Relaxed structures from a DFT study of gaseous MoCl3(PMe3); name: trichloro(trimethylphosphine)molybdenum

They can include metastable forms and fragments. An ion may have rearranged or come apart. Learned potentials proposed many of the starting structures.

The neutral form of MoCl3(PMe3) (3 C, 3 Cl, 9 H, 1 Mo and 1 P atoms, quartet), relaxed in ωB97X-D3(BJ):
17
pbc="F F F"
Mo 1.934 -1.349 0.052
Cl 2.154 -1.276 -2.248
Cl 0.687 -3.295 0.094
Cl 2.951 -0.121 1.746
C -1.226 -0.479 -1.193
P -0.006 0.04 0.031
C 0.388 1.763 -0.347
C -0.86 0.05 1.624
H -1.524 -1.514 -0.975
H -0.758 -0.458 -2.187
H -2.105 0.183 -1.172
H -0.522 2.382 -0.359
H 0.877 1.804 -1.331
H 1.089 2.143 0.41
H -1.154 -0.981 1.871
H -1.754 0.691 1.587
H -0.169 0.415 2.397

The cation of MoCl3(PMe3) (3 C, 3 Cl, 9 H, 1 Mo and 1 P atoms, charge +1, triplet), relaxed in ωB97X-D3(BJ):
17
pbc="F F F"
Mo 1.86 -1.388 -0.029
Cl 2.354 -0.955 -2.134
Cl 0.72 -3.208 0.467
Cl 2.908 -0.296 1.574
C -1.266 -0.485 -1.224
P -0.059 0.044 0.001
C 0.408 1.742 -0.367
C -0.85 0.016 1.617
H -1.589 -1.513 -1.007
H -0.817 -0.451 -2.226
H -2.138 0.187 -1.191
H -0.489 2.379 -0.349
H 0.872 1.792 -1.362
H 1.125 2.101 0.385
H -1.172 -1.007 1.856
H -1.727 0.682 1.605
H -0.141 0.361 2.383

The anion of MoCl3(PMe3) (3 C, 3 Cl, 9 H, 1 Mo and 1 P atoms, charge -1, quintet), relaxed in ωB97X-D3(BJ):
17
pbc="F F F"
Mo 1.776 -1.655 -0.016
Cl 0.675 -2.761 -1.881
Cl 3.62 -3.202 0.104
Cl 2.536 -0.259 1.849
C -1.398 -0.133 -1.273
P -0.067 0.021 -0.038
C 0.487 1.744 -0.271
C -0.996 0.132 1.529
H -1.876 -1.116 -1.157
H -0.953 -0.113 -2.277
H -2.145 0.671 -1.169
H -0.349 2.457 -0.188
H 0.953 1.839 -1.263
H 1.249 1.958 0.493
H -1.499 -0.829 1.715
H -1.745 0.94 1.505
H -0.271 0.307 2.337
